Relaxed structures from a DFT study of B on Si's site next to a vacancy of N in Si3N4 (P63/m)

They can include metastable forms and reference structures, such as a clean host or a free molecule. Learned potentials proposed many of the starting structures, and made any amorphous part.

A periodic cell (BN95Si71, charge +2), relaxed in HSE06:
167
Lattice="0 -13.1593 0 11.3963 -6.5797 0 -3.7988 6.5797 11.6104" pbc="T T T"
N 8.615 -15.326 0.727
Si 5.389 -14.679 0.728
Si 10.02 -14.311 0.72
N 5.213 -12.956 0.746
N 1.382 -11.186 0.718
N 8.995 -11.174 0.742
Si -0.201 -10.486 0.695
N -0.003 -8.774 0.708
N 4.818 -8.766 0.735
Si 1.584 -8.103 0.712
Si 9.176 -8.086 0.73
Si 6.213 -7.751 0.737
N 1.406 -6.381 0.725
N 8.985 -6.367 0.72
N 5.162 -4.581 0.716
Si 3.567 -3.893 0.72
N 1.048 -2.197 0.712
N 3.798 -2.186 0.732
Si 2.429 -1.144 0.716
Si 7.406 -10.519 0.841
N 7.597 -8.778 0.898
Si 3.978 -9.281 2.148
Si 8.978 -5.382 2.135
Si 0.281 -2.73 2.149
N 10.391 -17.568 2.159
Si 7.814 -15.801 2.178
N 6.211 -15.154 2.185
N 2.38 -13.366 2.175
N 9.991 -13.368 2.178
Si 5.197 -12.027 2.207
Si 9.785 -11.652 2.19
Si 2.213 -11.644 2.169
N 3.818 -10.978 2.187
N 2.417 -8.558 2.17
N 10.105 -8.509 2.155
N 6.127 -6.73 2.164
Si 1.372 -5.453 2.18
Si 6.005 -4.971 2.152
N -0.012 -4.41 2.206
N 2.758 -4.405 2.179
N 7.602 -4.366 2.19
N 6.679 -11.105 2.327
N 8.616 -15.321 3.63
Si 5.37 -14.705 3.632
Si 10.023 -14.314 3.627
N 5.155 -12.999 3.63
N 1.38 -11.192 3.624
N 8.873 -11.219 3.628
B 7.409 -11.134 3.629
Si -0.202 -10.486 3.618
N -0.001 -8.778 3.622
N 4.756 -8.721 3.63
Si 1.586 -8.115 3.63
Si 9.804 -7.809 3.625
Si 5.651 -7.337 3.632
N 1.425 -6.392 3.636
N 9.039 -6.341 3.622
N 5.142 -4.655 3.635
Si 3.55 -3.917 3.64
N 3.781 -2.216 3.635
N 0.995 -2.149 3.628
Si 2.431 -1.141 3.629
N 6.68 -11.106 4.932
Si 5.198 -12.028 5.052
Si 2.214 -11.644 5.08
N 3.819 -10.979 5.068
Si 3.978 -9.281 5.113
N 2.418 -8.557 5.089
N -1.406 -6.788 5.075
N 6.125 -6.73 5.101
Si 1.373 -5.452 5.093
Si 8.976 -5.383 5.109
Si -1.611 -5.072 5.067
Si 6.003 -4.971 5.119
N -0.012 -4.409 5.056
N 2.758 -4.403 5.102
N 7.6 -4.366 5.07
Si 0.28 -2.729 5.107
Si 7.813 -2.642 5.081
N 6.209 -1.996 5.08
N -1.292 -1.929 5.095
N 2.382 -0.207 5.084
N -1.006 2.17 5.075
Si 7.406 -10.519 6.419
N 7.595 -8.779 6.363
N 8.613 -15.325 6.532
N 5.214 -12.956 6.513
N 1.383 -11.188 6.529
N 8.997 -11.171 6.515
Si -0.201 -10.486 6.535
N -0.002 -8.774 6.53
N 4.82 -8.769 6.526
Si 1.585 -8.101 6.548
Si 9.175 -8.088 6.52
Si 6.212 -7.752 6.526
Si -1.377 -7.731 6.533
N 1.41 -6.378 6.55
N 8.979 -6.369 6.522
N 1.047 -2.195 6.544
N 3.798 -2.186 6.544
Si 5.388 -1.52 6.537
Si 2.429 -1.144 6.543
N 5.159 -4.582 6.556
Si 3.565 -3.892 6.565
N 6.592 -10.973 7.905
Si 5.191 -12 7.957
N 3.805 -10.967 7.978
Si 4.009 -9.255 7.994
N 2.429 -8.548 7.991
N -1.406 -6.78 7.978
N 6.193 -6.791 7.965
Si 1.383 -5.425 8.005
Si -1.584 -5.058 7.975
Si 6 -5.06 7.999
N 0.003 -4.384 7.98
N 2.779 -4.397 8.023
N 7.592 -4.386 7.979
Si 0.212 -2.673 7.988
Si 7.804 -2.669 7.984
N -1.379 -1.964 7.959
N 6.219 -1.971 7.988
N 2.394 -0.203 7.993
Si -2.424 1.158 7.99
Si 2.214 1.521 7.986
N -1.017 2.168 7.977
Si 7.387 -10.488 9.383
N 0 -8.771 9.433
N 4.821 -8.754 9.436
N 7.597 -8.771 9.386
Si 1.591 -8.094 9.444
Si -1.38 -7.731 9.429
Si 6.219 -7.732 9.429
N -2.424 -4.605 9.418
N 1.014 -2.165 9.437
Si -2.209 -1.519 9.422
Si 5.39 -1.513 9.438
Si 2.419 -1.15 9.445
N -2.395 0.203 9.432
N 5.217 0.212 9.415
N 1.373 1.963 9.435
Si -0.211 2.673 9.432
N -2.785 4.41 9.431
N 1.42 -6.368 9.457
N 5.167 -4.617 9.451
Si 3.586 -3.906 9.488
N 3.799 -2.188 9.485
Si 5.18 -11.997 10.859
N 3.798 -10.965 10.891
N 6.585 -10.985 10.853
Si 4.009 -9.248 10.886
N 2.426 -8.549 10.892
N -1.412 -6.78 10.879
N 6.194 -6.784 10.882
Si 1.39 -5.421 10.912
Si -1.589 -5.057 10.871
Si 6.012 -5.061 10.894
N 0.004 -4.386 10.889
N 7.599 -4.386 10.892
Si 0.208 -2.676 10.878
Si 7.809 -2.674 10.878
N -1.374 -1.97 10.876
N 6.217 -1.965 10.902
N 2.398 -0.211 10.91
Si -2.42 1.151 10.884
Si 2.207 1.521 10.883
N -1.021 2.172 10.882
N 2.79 -4.389 10.967

A periodic cell (BN95Si71), relaxed in HSE06:
167
Lattice="0 -13.1593 0 11.3963 -6.5797 0 -3.7988 6.5797 11.6104" pbc="T T T"
N 8.619 -15.328 0.726
Si 5.378 -14.682 0.73
Si 10.027 -14.314 0.726
N 5.203 -12.956 0.74
N 1.387 -11.181 0.721
N 8.979 -11.203 0.729
Si -0.2 -10.483 0.708
N 0.015 -8.769 0.723
N 4.827 -8.756 0.72
Si 1.609 -8.093 0.734
Si 9.163 -8.104 0.739
Si 6.22 -7.733 0.733
N 1.399 -6.37 0.732
N 9.009 -6.375 0.719
N 5.166 -4.624 0.733
Si 3.582 -3.914 0.732
N 0.976 -2.152 0.746
N 3.784 -2.196 0.728
Si 2.402 -1.152 0.734
Si 7.4 -10.526 0.822
N 7.577 -8.797 0.817
N 10.391 -17.557 2.163
Si 7.808 -15.826 2.178
N 6.215 -15.138 2.179
N 2.391 -13.355 2.178
N 9.994 -13.367 2.179
Si 5.191 -12.021 2.205
Si 2.232 -11.627 2.172
Si 9.783 -11.646 2.185
N 3.831 -10.954 2.18
Si 4.063 -9.238 2.195
N 9.933 -8.573 2.21
N 2.467 -8.531 2.187
N 6.238 -6.786 2.178
Si 1.355 -5.417 2.183
Si 8.985 -5.412 2.169
Si 6.014 -5.066 2.185
N -0.032 -4.375 2.203
N 2.765 -4.409 2.181
N 7.6 -4.378 2.175
Si 0.154 -2.652 2.197
N 6.683 -11.113 2.317
N 8.617 -15.326 3.63
Si 5.367 -14.707 3.63
Si 10.029 -14.319 3.628
N 5.156 -12.995 3.628
N 1.397 -11.175 3.625
N 8.864 -11.239 3.627
B 7.405 -11.132 3.628
Si -0.196 -10.487 3.621
N 0.018 -8.772 3.624
N 4.95 -8.763 3.626
Si 1.608 -8.091 3.628
Si 9.006 -8.084 3.627
Si 6.425 -7.76 3.628
N 1.392 -6.369 3.632
N 9.03 -6.338 3.624
N 5.165 -4.618 3.632
Si 3.574 -3.922 3.636
N 3.774 -2.209 3.632
N 0.981 -2.142 3.628
Si 2.406 -1.148 3.628
N 6.684 -11.113 4.939
N -1.463 -1.993 5.043
Si 5.192 -12.021 5.051
Si 2.233 -11.627 5.078
N 3.832 -10.954 5.072
Si 4.064 -9.238 5.058
N 2.468 -8.53 5.068
N -1.403 -6.788 5.077
N 6.238 -6.785 5.078
Si 1.356 -5.417 5.082
Si 8.984 -5.412 5.079
Si -1.613 -5.067 5.07
Si 6.013 -5.066 5.079
N -0.031 -4.375 5.055
N 2.765 -4.408 5.092
N 7.599 -4.378 5.085
Si 0.154 -2.652 5.059
Si 7.807 -2.666 5.082
N 6.214 -1.979 5.081
N 2.391 -0.196 5.079
N -1.006 2.181 5.077
Si 7.401 -10.526 6.434
N 7.578 -8.797 6.44
N 8.616 -15.327 6.536
N 5.204 -12.957 6.516
N 1.389 -11.181 6.529
N 8.98 -11.202 6.525
Si -0.198 -10.483 6.528
N 0.016 -8.769 6.521
N 4.829 -8.757 6.531
Si 1.61 -8.092 6.522
Si 9.164 -8.104 6.515
Si -1.37 -7.734 6.531
Si 6.221 -7.733 6.522
N 1.401 -6.368 6.534
N 9.006 -6.376 6.528
N 5.164 -4.625 6.531
Si 3.58 -3.914 6.545
N 0.976 -2.152 6.51
N 3.782 -2.196 6.539
Si 5.377 -1.523 6.53
Si 2.401 -1.152 6.524
N 6.587 -10.989 7.92
Si 5.183 -12.007 7.963
N 3.802 -10.968 7.981
Si 4.013 -9.254 7.979
N 2.433 -8.54 7.981
N -1.402 -6.789 7.984
N 6.198 -6.79 7.978
Si 1.379 -5.425 7.992
Si -1.587 -5.066 7.976
Si 6.004 -5.064 7.984
N -0.001 -4.385 7.975
N 2.779 -4.403 8.008
N 7.595 -4.387 7.986
Si 0.195 -2.669 7.972
Si 7.804 -2.671 7.986
N -1.395 -1.976 7.97
N 6.213 -1.975 7.983
N 2.385 -0.208 7.981
Si -2.418 1.153 7.98
Si 2.212 1.517 7.984
N -1.014 2.174 7.978
Si 7.385 -10.492 9.392
N 0 -8.774 9.432
N 4.816 -8.755 9.433
N 7.596 -8.777 9.407
Si 1.591 -8.097 9.434
Si -1.383 -7.736 9.437
Si 6.218 -7.736 9.43
N 1.412 -6.372 9.446
N -2.427 -4.615 9.422
N 5.166 -4.62 9.441
N 1.008 -2.172 9.424
Si -2.212 -1.519 9.43
Si 5.381 -1.519 9.436
Si 2.412 -1.156 9.433
N -2.39 0.206 9.434
N 5.214 0.207 9.421
N 1.374 1.965 9.437
Si -0.21 2.671 9.434
N -2.792 4.411 9.443
Si 3.583 -3.912 9.474
N 3.791 -2.195 9.461
Si 5.183 -12.006 10.875
N 3.8 -10.967 10.886
N 6.586 -10.984 10.862
Si 4.009 -9.252 10.887
N 2.421 -8.552 10.889
N -1.415 -6.787 10.888
N 6.197 -6.789 10.882
Si 1.382 -5.427 10.903
Si -1.59 -5.062 10.877
Si 6.009 -5.066 10.888
N 0 -4.388 10.881
N 2.786 -4.408 10.947
N 7.596 -4.385 10.892
Si 0.211 -2.675 10.883
Si 7.792 -2.668 10.895
N -1.37 -1.962 10.883
N 6.2 -1.978 10.895
N 2.398 -0.21 10.887
Si -2.422 1.154 10.887
Si 2.21 1.516 10.891
N -1.02 2.174 10.886

A periodic cell (BN95Si71, charge +2), relaxed in DD-r2SCAN (24.8% exact exchange):
167
Lattice="0 -13.1054 0 11.3496 -6.5527 0 -3.7832 6.5527 11.5686" pbc="T T T"
N 8.578 -15.266 0.723
Si 5.366 -14.617 0.724
Si 9.977 -14.255 0.717
N 5.19 -12.901 0.741
N 1.377 -11.143 0.715
N 8.959 -11.13 0.737
Si -0.199 -10.445 0.692
N -0.003 -8.74 0.706
N 4.796 -8.733 0.731
Si 1.576 -8.069 0.709
Si 9.138 -8.051 0.727
Si 6.184 -7.722 0.734
N 1.4 -6.354 0.721
N 8.947 -6.339 0.716
N 5.143 -4.565 0.713
Si 3.555 -3.88 0.716
N 1.04 -2.19 0.709
N 3.782 -2.179 0.728
Si 2.416 -1.143 0.712
Si 7.377 -10.476 0.836
N 7.565 -8.742 0.894
Si 3.959 -9.246 2.139
N 10.061 -8.472 2.149
Si 8.94 -5.359 2.126
Si 5.98 -4.954 2.144
Si 0.277 -2.718 2.142
N 10.348 -17.496 2.151
Si 7.778 -15.736 2.169
N 6.184 -15.089 2.175
N 2.369 -13.315 2.166
N 9.949 -13.316 2.169
Si 5.175 -11.978 2.197
Si 2.202 -11.601 2.16
Si 9.746 -11.606 2.18
N 3.8 -10.936 2.178
N 2.406 -8.523 2.162
N 6.101 -6.707 2.158
Si 1.369 -5.43 2.171
N -0.012 -4.392 2.196
N 2.751 -4.389 2.17
N 7.569 -4.348 2.179
N 6.65 -11.058 2.315
N 8.578 -15.26 3.615
Si 5.348 -14.643 3.618
Si 9.98 -14.257 3.613
N 5.134 -12.944 3.615
N 8.841 -11.172 3.614
N 1.375 -11.15 3.61
B 7.379 -11.086 3.615
Si -0.2 -10.445 3.604
N -0.001 -8.743 3.608
N 4.739 -8.694 3.616
Si 1.578 -8.081 3.616
Si 9.746 -7.781 3.611
Si 5.639 -7.323 3.618
N 1.418 -6.364 3.622
N 8.994 -6.315 3.608
N 5.126 -4.628 3.621
Si 3.539 -3.901 3.625
N 3.766 -2.206 3.621
N 0.996 -2.15 3.614
Si 2.419 -1.141 3.615
N 6.651 -11.059 4.916
Si 5.176 -11.978 5.033
N 3.801 -10.936 5.049
Si -1.603 -5.053 5.048
N -0.011 -4.392 5.037
Si 2.204 -11.601 5.061
Si 3.96 -9.246 5.093
N 2.408 -8.522 5.069
N -1.401 -6.762 5.056
N 6.099 -6.706 5.079
Si 1.37 -5.429 5.073
Si 8.938 -5.359 5.089
Si 5.978 -4.954 5.097
N 2.751 -4.386 5.081
N 7.567 -4.348 5.051
Si 0.277 -2.718 5.086
Si 7.777 -2.631 5.062
N 6.182 -1.984 5.061
N -1.289 -1.92 5.074
N 2.371 -0.21 5.064
N -1.002 2.16 5.055
N 7.564 -8.743 6.338
Si 7.378 -10.477 6.395
N 8.575 -15.265 6.508
N 5.191 -12.902 6.49
N 1.378 -11.145 6.505
N 8.961 -11.127 6.491
Si -0.199 -10.445 6.51
N -0.002 -8.739 6.504
N 4.798 -8.736 6.501
Si 1.578 -8.066 6.522
Si 9.137 -8.053 6.495
Si -1.374 -7.702 6.508
Si 6.184 -7.722 6.501
N 1.404 -6.35 6.524
N 8.941 -6.342 6.497
N 5.14 -4.566 6.53
Si 3.554 -3.879 6.54
N 1.039 -2.188 6.519
N 3.782 -2.179 6.52
Si 5.365 -1.512 6.513
Si 2.417 -1.143 6.519
Si 5.17 -11.95 7.927
N 3.789 -10.923 7.948
N 6.566 -10.927 7.875
N -1.401 -6.756 7.948
N 6.167 -6.767 7.935
Si -1.578 -5.041 7.945
N 0.003 -4.367 7.95
N 7.56 -4.369 7.95
N -1.376 -1.956 7.929
N -1.012 2.16 7.947
Si 3.989 -9.218 7.964
N 2.416 -8.513 7.96
Si 1.378 -5.401 7.975
Si 5.977 -5.042 7.969
N 2.769 -4.379 7.993
Si 0.208 -2.663 7.958
Si 7.77 -2.658 7.954
N 6.191 -1.963 7.958
N 2.384 -0.206 7.963
Si -2.412 1.155 7.961
Si 2.205 1.511 7.956
Si 7.359 -10.446 9.348
N 0 -8.736 9.397
N 4.799 -8.72 9.4
N 7.566 -8.736 9.351
Si 1.583 -8.06 9.408
Si -1.376 -7.702 9.394
Si 6.191 -7.703 9.394
N 1.413 -6.341 9.421
N -2.413 -4.589 9.383
N 5.148 -4.6 9.415
N 1.008 -2.158 9.401
N 3.783 -2.181 9.449
Si -2.201 -1.511 9.387
Si 5.366 -1.505 9.403
Si 2.407 -1.149 9.41
N -2.385 0.204 9.396
N 5.195 0.213 9.38
N 1.369 1.953 9.4
Si -0.208 2.66 9.397
N -2.776 4.39 9.397
Si 3.573 -3.891 9.452
Si 5.16 -11.947 10.819
N 3.782 -10.921 10.85
N 6.559 -10.939 10.813
Si 3.989 -9.211 10.845
N -1.406 -6.756 10.839
N 6.168 -6.759 10.842
Si -1.582 -5.04 10.831
N 0.003 -4.369 10.848
Si 0.204 -2.666 10.838
Si 7.774 -2.663 10.838
N -1.371 -1.962 10.836
Si -2.409 1.147 10.844
Si 2.199 1.511 10.842
N -1.015 2.163 10.842
N 2.414 -8.514 10.851
Si 1.385 -5.397 10.871
Si 5.987 -5.044 10.853
N 2.78 -4.37 10.925
N 7.567 -4.369 10.851
N 6.189 -1.957 10.862
N 2.388 -0.213 10.87

A periodic cell (BN95Si71), relaxed in DD-r2SCAN (24.8% exact exchange):
167
Lattice="0 -13.1054 0 11.3496 -6.5527 0 -3.7832 6.5527 11.5686" pbc="T T T"
N 8.582 -15.267 0.723
Si 5.356 -14.62 0.727
Si 9.984 -14.258 0.723
N 5.182 -12.902 0.737
N 8.945 -11.159 0.727
N 1.384 -11.137 0.719
Si -0.196 -10.441 0.706
N 0.016 -8.734 0.721
N 4.806 -8.723 0.718
Si 1.602 -8.058 0.731
Si 9.126 -8.069 0.735
Si 6.193 -7.704 0.73
N 1.394 -6.342 0.729
N 8.973 -6.347 0.717
N 5.148 -4.606 0.731
Si 3.571 -3.899 0.73
N 3.769 -2.188 0.726
N 0.971 -2.145 0.744
Si 2.391 -1.15 0.731
Si 7.373 -10.482 0.817
N 7.547 -8.761 0.809
N 10.351 -17.484 2.156
Si 7.774 -15.761 2.17
N 6.188 -15.076 2.171
N 2.382 -13.303 2.17
N 9.953 -13.315 2.171
Si 5.171 -11.971 2.196
Si 2.224 -11.582 2.165
Si 9.745 -11.602 2.177
N 3.816 -10.91 2.172
Si 4.045 -9.201 2.187
N 2.456 -8.495 2.179
N 9.891 -8.537 2.202
N 6.212 -6.761 2.17
Si 1.353 -5.393 2.175
Si 8.951 -5.388 2.161
Si 5.991 -5.049 2.177
N -0.031 -4.358 2.194
N 2.756 -4.39 2.173
N 7.569 -4.361 2.167
Si 0.151 -2.641 2.188
N 6.656 -11.066 2.305
N 8.58 -15.265 3.617
Si 5.344 -14.645 3.617
Si 9.987 -14.262 3.615
N 5.137 -12.939 3.615
N 8.833 -11.194 3.614
N 1.394 -11.131 3.612
B 7.377 -11.086 3.615
Si -0.191 -10.445 3.608
N 0.018 -8.736 3.611
N 4.928 -8.73 3.613
Si 1.602 -8.055 3.615
Si 8.971 -8.049 3.614
Si 6.396 -7.731 3.615
N 1.387 -6.341 3.619
N 8.994 -6.31 3.611
N 5.147 -4.601 3.619
Si 3.563 -3.907 3.623
N 3.759 -2.201 3.619
N 0.975 -2.135 3.615
Si 2.395 -1.146 3.615
N 6.657 -11.066 4.924
Si 5.172 -11.971 5.033
Si 4.046 -9.201 5.04
N 2.457 -8.495 5.05
N -0.03 -4.358 5.037
Si 0.151 -2.641 5.041
N -1.458 -1.984 5.026
Si 2.225 -11.582 5.06
N 3.816 -10.91 5.054
N -1.397 -6.763 5.059
N 6.212 -6.761 5.06
Si 1.353 -5.393 5.064
Si 8.95 -5.389 5.061
Si -1.605 -5.049 5.052
Si 5.99 -5.049 5.061
N 2.756 -4.389 5.073
N 7.569 -4.361 5.067
Si 7.773 -2.656 5.064
N 6.187 -1.971 5.062
N 2.382 -0.198 5.061
N -0.999 2.173 5.059
Si 7.373 -10.482 6.413
N 7.548 -8.761 6.422
N 8.58 -15.266 6.512
N 5.183 -12.903 6.493
N 8.946 -11.158 6.502
N 1.386 -11.137 6.505
Si -0.194 -10.441 6.504
N 0.017 -8.733 6.498
N 4.808 -8.723 6.508
Si 1.603 -8.057 6.498
Si 9.126 -8.069 6.492
Si -1.366 -7.705 6.507
Si 6.194 -7.704 6.5
N 1.396 -6.34 6.51
N 8.97 -6.348 6.505
N 5.146 -4.607 6.508
Si 3.569 -3.899 6.521
N 3.768 -2.188 6.515
N 0.971 -2.146 6.487
Si 5.354 -1.515 6.506
Si 2.39 -1.15 6.5
Si 5.164 -11.956 7.935
N 6.562 -10.943 7.892
Si -1.579 -5.048 7.948
N 0 -4.368 7.947
Si 0.193 -2.658 7.943
N -1.39 -1.967 7.942
N -1.007 2.166 7.949
N 3.787 -10.924 7.952
Si 3.995 -9.217 7.95
N 2.422 -8.505 7.952
N -1.396 -6.764 7.955
N 6.173 -6.765 7.95
Si 1.375 -5.401 7.963
Si 5.981 -5.047 7.956
N 2.77 -4.385 7.979
N 7.565 -4.37 7.957
Si 7.77 -2.66 7.957
N 6.187 -1.967 7.954
N 2.376 -0.21 7.952
Si -2.406 1.15 7.951
Si 2.205 1.508 7.955
Si 7.358 -10.45 9.359
N 0 -8.738 9.398
N 4.796 -8.721 9.399
N 7.565 -8.741 9.375
Si 1.584 -8.062 9.4
Si -1.378 -7.707 9.403
Si 6.191 -7.707 9.396
N 1.406 -6.344 9.411
N -2.414 -4.598 9.389
N 5.148 -4.603 9.407
Si 3.571 -3.897 9.439
N 1.003 -2.165 9.391
N 3.776 -2.187 9.426
Si -2.203 -1.511 9.396
Si 5.359 -1.512 9.402
Si 2.401 -1.153 9.399
N -2.38 0.206 9.4
N 5.193 0.208 9.387
N 1.372 1.955 9.403
Si -0.206 2.659 9.4
N -2.782 4.391 9.408
Si 5.164 -11.955 10.836
N 3.785 -10.923 10.847
N 6.562 -10.938 10.823
Si 3.991 -9.214 10.848
N 2.41 -8.516 10.85
N -1.408 -6.762 10.848
N 6.173 -6.764 10.843
Si -1.582 -5.044 10.838
Si 5.986 -5.049 10.849
N 0.001 -4.371 10.841
Si 0.208 -2.664 10.844
N -1.365 -1.954 10.844
N 2.389 -0.212 10.848
Si -2.41 1.15 10.848
N -1.014 2.165 10.847
Si 1.379 -5.403 10.864
N 2.777 -4.389 10.906
N 7.566 -4.367 10.853
Si 7.758 -2.657 10.856
N 6.174 -1.969 10.855
Si 2.202 1.506 10.851

A periodic cell (BN95Si71, charge +2), relaxed in r2SCAN:
167
Lattice="0 -13.173 0 11.4081 -6.5865 0 -3.8027 6.5865 11.6245" pbc="T T T"
N 8.622 -15.343 0.726
Si 5.394 -14.692 0.728
Si 10.028 -14.328 0.72
N 5.217 -12.968 0.745
N 1.383 -11.201 0.718
N 9.005 -11.187 0.741
Si -0.2 -10.499 0.695
N -0.003 -8.785 0.709
N 4.822 -8.778 0.733
Si 1.585 -8.11 0.712
Si 9.184 -8.092 0.73
Si 6.216 -7.762 0.737
N 1.408 -6.387 0.724
N 8.993 -6.372 0.719
N 5.169 -4.589 0.716
Si 3.574 -3.9 0.72
N 1.045 -2.201 0.713
N 3.802 -2.19 0.732
Si 2.429 -1.149 0.716
Si 7.415 -10.531 0.84
N 7.604 -8.787 0.899
Si 3.98 -9.294 2.148
Si 8.986 -5.386 2.135
N 10.402 -17.587 2.161
Si 7.819 -15.816 2.179
N 6.217 -15.166 2.186
N 2.381 -13.383 2.176
N 10 -13.384 2.18
Si 5.202 -12.039 2.208
Si 2.213 -11.661 2.17
Si 9.797 -11.666 2.191
N 3.819 -10.992 2.188
N 2.42 -8.567 2.172
N 10.114 -8.517 2.158
N 6.132 -6.74 2.167
Si 1.377 -5.458 2.182
Si 6.012 -4.979 2.155
N -0.011 -4.416 2.206
N 2.765 -4.412 2.181
N 7.609 -4.37 2.19
Si 0.279 -2.733 2.152
N 6.685 -11.116 2.327
N 8.623 -15.338 3.633
Si 5.376 -14.718 3.635
Si 10.032 -14.331 3.63
N 5.16 -13.011 3.633
N 1.381 -11.207 3.628
N 8.886 -11.229 3.632
B 7.418 -11.143 3.633
Si -0.201 -10.499 3.622
N -0.001 -8.789 3.626
N 4.766 -8.742 3.633
Si 1.587 -8.122 3.633
Si 9.797 -7.82 3.628
Si 5.667 -7.36 3.635
N 1.426 -6.398 3.639
N 9.037 -6.347 3.625
N 5.153 -4.649 3.638
Si 3.557 -3.92 3.643
N 1.003 -2.162 3.632
N 3.786 -2.217 3.638
Si 2.432 -1.146 3.632
N 6.686 -11.117 4.939
Si 5.202 -12.04 5.057
Si 2.214 -11.661 5.085
N 3.82 -10.993 5.074
Si 3.981 -9.294 5.118
N 2.421 -8.566 5.094
N -1.409 -6.797 5.08
N 6.13 -6.74 5.105
Si 1.378 -5.457 5.098
Si 8.984 -5.387 5.115
Si -1.611 -5.079 5.073
Si 6.009 -4.979 5.122
N -0.011 -4.415 5.062
N 2.765 -4.41 5.106
N 7.607 -4.37 5.076
Si 0.278 -2.732 5.11
Si 7.818 -2.644 5.087
N 6.215 -1.994 5.086
N -1.296 -1.931 5.099
N 2.382 -0.211 5.089
N -1.008 2.171 5.08
Si 7.416 -10.531 6.426
N 7.603 -8.788 6.368
N 8.62 -15.343 6.539
N 5.218 -12.969 6.521
N 1.384 -11.202 6.536
N 9.007 -11.184 6.522
Si -0.2 -10.499 6.542
N -0.002 -8.784 6.535
N 4.824 -8.781 6.533
Si 9.183 -8.094 6.527
Si 6.215 -7.762 6.533
Si -1.381 -7.741 6.54
N 8.987 -6.375 6.529
Si 5.393 -1.52 6.544
Si 2.429 -1.149 6.55
Si 1.586 -8.108 6.554
N 1.412 -6.384 6.556
N 5.166 -4.589 6.562
Si 3.572 -3.899 6.572
N 1.045 -2.198 6.55
N 3.801 -2.19 6.551
N 6.6 -10.985 7.914
Si 5.197 -12.012 7.965
N 3.808 -10.979 7.987
Si 4.01 -9.266 8.002
N 2.429 -8.557 7.999
N -1.409 -6.79 7.986
N 6.198 -6.801 7.973
Si 1.386 -5.429 8.013
Si -1.586 -5.067 7.983
Si 6.007 -5.068 8.007
N 0.003 -4.39 7.988
N 2.783 -4.402 8.031
N 7.599 -4.392 7.989
Si 0.209 -2.677 7.996
Si 7.809 -2.672 7.993
N -1.383 -1.966 7.967
N 6.224 -1.973 7.996
N 2.395 -0.207 8.001
Si -2.425 1.161 7.999
Si 2.216 1.518 7.995
N -1.017 2.17 7.986
Si 7.397 -10.5 9.393
N 0 -8.781 9.443
N 4.823 -8.765 9.446
N 7.605 -8.781 9.396
Si -1.384 -7.742 9.44
Si 6.223 -7.743 9.439
N -2.426 -4.613 9.428
N 1.013 -2.169 9.446
Si -2.212 -1.519 9.432
Si 5.394 -1.513 9.448
N -2.397 0.204 9.442
N 5.222 0.213 9.425
N 1.375 1.963 9.445
Si -0.209 2.674 9.443
N -2.791 4.413 9.442
Si 1.592 -8.101 9.454
N 1.421 -6.374 9.467
N 5.174 -4.624 9.461
Si 3.592 -3.912 9.498
N 3.802 -2.192 9.495
Si 2.419 -1.155 9.455
Si 5.187 -12.009 10.871
N 3.801 -10.977 10.902
N 6.593 -10.996 10.865
Si 4.01 -9.258 10.898
N 2.427 -8.557 10.904
N -1.414 -6.791 10.892
N 6.2 -6.794 10.894
Si 1.393 -5.425 10.923
Si -1.591 -5.067 10.883
Si 6.018 -5.07 10.906
N 0.003 -4.392 10.9
N 7.606 -4.391 10.904
Si 0.205 -2.68 10.89
Si 7.813 -2.677 10.89
N -1.377 -1.972 10.888
N 6.221 -1.966 10.914
N 2.399 -0.214 10.922
Si -2.421 1.153 10.896
Si 2.21 1.519 10.895
N -1.021 2.173 10.895
N 2.794 -4.394 10.978
